Relaxed structures: BiITe on PbFI

In the stack, the two sheets are strained by up to about 3% to share a cell.

The stack (Bi12F22I34Pb22Te12), relaxed in r2SCAN+rVV10:
102
Lattice="13.132 0 0 -4.1563 14.8068 0 0 0 27.7174" pbc="T T F"
I 4.587 0.673 7.029
I 0.627 2.019 7.028
I 9.799 3.365 7.029
I 5.842 4.712 7.029
I 1.883 6.057 7.028
I -2.079 7.403 7.028
I 7.093 8.751 7.029
I 3.135 10.095 7.029
I -0.824 11.442 7.029
I 8.347 12.788 7.029
I 4.389 14.135 7.029
Pb 11.154 0.674 8.62
Pb 7.194 2.02 8.62
Pb 3.231 3.366 8.621
Pb -0.725 4.712 8.62
Pb 8.449 6.058 8.621
Pb 4.486 7.402 8.618
Pb 0.527 8.748 8.62
Pb 9.701 10.096 8.623
Pb 5.742 11.441 8.619
Pb 1.783 12.789 8.621
Pb -2.177 14.135 8.624
F 6.566 0.001 10.064
F 13.127 0.002 10.063
F 2.608 1.349 10.057
F 9.17 1.343 10.072
F 5.214 2.694 10.071
F 11.777 2.694 10.057
F 1.257 4.043 10.069
F 7.821 4.04 10.068
F 3.867 5.385 10.06
F 10.43 5.383 10.065
F -0.096 6.726 10.056
F 6.468 6.73 10.071
F 2.511 8.079 10.067
F 9.072 8.076 10.055
F -1.449 9.42 10.06
F 5.115 9.422 10.063
F 1.156 10.763 10.063
F 7.715 10.767 10.068
F -2.805 12.116 10.052
F 3.762 12.114 10.07
F -0.195 13.463 10.064
F 6.366 13.465 10.063
Pb 4.589 0.678 11.5
Pb 0.625 2.024 11.505
Pb 9.802 3.365 11.507
Pb 5.84 4.712 11.505
Pb 1.88 6.057 11.507
Pb -2.076 7.397 11.5
Pb 7.089 8.746 11.498
Pb 3.135 10.093 11.502
Pb -0.82 11.441 11.492
Pb 8.345 12.791 11.496
Pb 4.392 14.136 11.504
I 11.148 0.69 13.111
I 7.183 2.014 13.122
I 3.221 3.372 13.109
I -0.722 4.708 13.112
I 8.466 6.054 13.103
I 4.498 7.407 13.123
I 0.531 8.727 13.092
I 9.716 10.098 13.051
I 5.75 11.455 13.11
I 1.766 12.771 13.097
I -2.192 14.146 13.058
Te 0.363 2.65 16.889
Te 4.744 2.652 16.907
Te 9.122 2.663 16.893
Te -1.78 6.371 16.896
Te 2.596 6.357 16.891
Te 6.97 6.364 16.911
Te 0.468 10.078 16.916
Te 4.841 10.053 16.908
Te 9.216 10.063 16.941
Te 7.096 13.75 16.905
Te -1.651 13.755 16.937
Te 2.726 13.772 16.914
Bi 0.309 0.173 18.637
Bi 9.07 0.173 18.633
Bi 2.553 3.873 18.623
Bi 6.934 3.873 18.633
Bi 11.31 3.872 18.621
Bi 0.421 7.573 18.627
Bi 4.795 7.573 18.635
Bi 9.176 7.57 18.646
Bi 2.669 11.276 18.641
Bi 7.036 11.278 18.649
Bi 4.698 0.176 18.651
Bi -1.706 11.276 18.664
I 2.503 1.381 20.73
I 6.889 1.383 20.734
I 11.265 1.39 20.73
I 0.374 5.087 20.725
I 4.747 5.074 20.728
I 9.13 5.074 20.731
I -1.767 8.774 20.738
I 2.605 8.788 20.732
I 6.982 8.777 20.737
I 0.481 12.485 20.74
I 4.852 12.496 20.738
I 9.226 12.488 20.737
